Relaxed surfaces of BiIrSe2 (R-3m)

Miller indices refer to the conventional cell with roughly a = 3.7 Å, c = 25.3 Å. A slab's termination, or an adsorbate's site, needn't be the most stable one. Unless it was free, the lattice is the bulk crystal's, which may come from another functional.

A (0001) slab (2 Bi, 2 Ir and 4 Se atoms), relaxed in r2SCAN+rVV10 with the first 3 atoms held:
8
Lattice="3.6755 0 0 -1.8377 3.1831 0 0 0 28.4202" pbc="T T F"
Bi 0 2.122 12.735
Se 0 2.122 15.686
Ir 0 0 16.962
Se 0 0 7.299
Ir 1.838 1.061 8.591
Se 0 2.122 9.879
Se 1.838 1.061 18.196
Bi 1.838 1.061 20.92

A (0 1 -1 11) slab (14 Bi, 14 Ir and 28 Se atoms), relaxed in r2SCAN+rVV10 with the first 22 atoms held:
56
Lattice="7.351 0 0 1.8377 14.4123 0 0 0 27.5324" pbc="T T F"
Se 3.675 13.566 11.487
Se 7.351 13.566 11.487
Ir 3.675 0.762 11.899
Ir 7.351 0.762 11.899
Se 1.838 2.37 12.31
Se 5.513 2.37 12.31
Bi 3.675 6.679 12.832
Bi 7.351 6.679 12.832
Se 1.838 10.988 13.355
Se 5.513 10.988 13.355
Ir 3.675 12.597 13.766
Ir 7.351 12.597 13.766
Se 1.838 14.205 14.178
Se 5.513 14.205 14.178
Bi 1.838 4.102 14.7
Bi 5.513 4.102 14.7
Se 3.675 8.411 15.222
Se 7.351 8.411 15.222
Ir 1.838 10.019 15.634
Ir 5.513 10.019 15.634
Se 3.675 11.627 16.045
Se 7.351 11.627 16.045
Se 1.778 4.365 7.674
Se 5.447 4.364 7.675
Bi 1.833 14.199 7.715
Ir 7.283 5.955 8.234
Ir 3.609 5.96 8.25
Se 5.444 7.571 8.546
Se 1.763 7.571 8.551
Bi 3.364 12.036 9.184
Bi 7.708 12.008 9.202
Se 3.655 1.722 9.571
Se 7.332 1.79 9.665
Ir 1.845 3.399 10.021
Ir 5.458 3.399 10.021
Se 3.649 4.969 10.381
Se 7.323 4.968 10.376
Bi 1.594 8.77 11.069
Bi 5.328 8.766 11.069
Bi 3.861 2.015 16.463
Bi 7.595 2.011 16.463
Se 1.866 5.812 17.157
Se 5.54 5.812 17.152
Ir 3.731 7.382 17.512
Ir 7.344 7.382 17.511
Se 1.857 8.991 17.867
Se 5.534 9.058 17.962
Bi 3.319 13.185 18.33
Bi 7.662 13.157 18.349
Se 3.745 3.21 18.987
Se 7.426 3.21 18.981
Ir 1.906 4.826 19.298
Ir 5.58 4.821 19.282
Bi 1.843 10.995 19.817
Se 3.741 6.417 19.857
Se 7.41 6.416 19.859

A (01-12) slab (5 Bi, 5 Ir and 10 Se atoms), relaxed in r2SCAN+rVV10 with the first 6 atoms held:
20
Lattice="3.6755 0 0 0 8.7178 0 0 0 28.246" pbc="T T F"
Se 1.838 0.538 11.754
Se 0 2.756 13.405
Ir 1.838 1.26 14.123
Bi 0 5.619 14.123
Se 0 8.481 14.841
Se 1.838 1.982 16.492
Se 0 4.464 7.345
Ir 1.838 3 8.033
Se 0 1.396 8.544
Bi 0 6.909 8.701
Se 1.838 3.514 10.334
Ir 0 2.056 10.997
Bi 1.838 6.374 11.204
Bi 1.838 4.863 17.042
Ir 0 0.464 17.249
Se 1.838 7.724 17.912
Bi 0 4.328 19.545
Se 0 1.123 19.702
Ir 1.838 8.238 20.213
Se 0 6.774 20.901

A (01-18) slab (7 Bi, 7 Ir and 14 Se atoms), relaxed in r2SCAN+rVV10 with the first 12 atoms held:
28
Lattice="3.6755 0 0 0 11.9811 0 0 0 28.2501" pbc="T T F"
Se 0 9.554 11.723
Bi 1.838 5.216 11.879
Ir 1.838 11.206 11.879
Se 0 0.878 12.034
Se 1.838 7.299 13.969
Bi 0 2.961 14.125
Ir 0 8.951 14.125
Se 1.838 10.604 14.281
Se 0 5.043 16.216
Bi 1.838 0.706 16.371
Ir 1.838 6.696 16.371
Se 0 8.349 16.527
Se 0 2.212 7.131
Se 0 5.515 7.438
Ir 1.838 3.876 7.483
Bi 1.838 9.412 7.948
Se 1.838 11.773 9.485
Ir 0 1.49 9.554
Se 1.838 3.105 9.71
Bi 0 7.278 9.678
Se 1.838 2.817 18.54
Bi 0 10.625 18.572
Ir 0 4.432 18.696
Se 1.838 6.13 18.765
Bi 1.838 8.49 20.302
Se 0 0.407 20.812
Ir 1.838 2.045 20.767
Se 0 3.709 21.119
